Relaxed crystal structures

FeSbTe (P21/c), relaxed in r2SCAN:
{"group": "P2_1/c", "cell": {"a": 6.574, "b": 6.41, "c": 6.565, "beta": 112.17}, "sites": [["Fe", "4e", 0.2526, -0.0008, 0.2531], ["Te", "4e", 0.3504, 0.3627, 0.1517], ["Sb", "4e", 0.142, 0.6459, 0.3582]]}

CoSiSb (Pmn21), relaxed in r2SCAN:
{"group": "Pmn2_1", "cell": {"a": 2.945, "b": 5.628, "c": 6.03}, "sites": [["Co", "2a", 0, 0.7746, 0], ["Si", "2a", 0, 0.9555, 0.3454], ["Sb", "2a", 0, 0.5775, 0.6146]]}

CoSiSb (Pmn21), no spin, relaxed in r2SCAN:
{"group": "Pmn2_1", "cell": {"a": 2.911, "b": 5.618, "c": 6.073}, "sites": [["Co", "2a", 0, 0.7753, 0], ["Si", "2a", 0, 0.9513, 0.3447], ["Sb", "2a", 0, 0.5795, 0.6171]]}

CuBeSb (F-43m), relaxed in r2SCAN:
{"group": "F-43m", "cell": {"a": 5.765}, "sites": [["Cu", "4a", 0, 0, 0], ["Be", "4c", 0.25, 0.25, 0.25], ["Sb", "4b", 0.5, 0.5, 0.5]]}
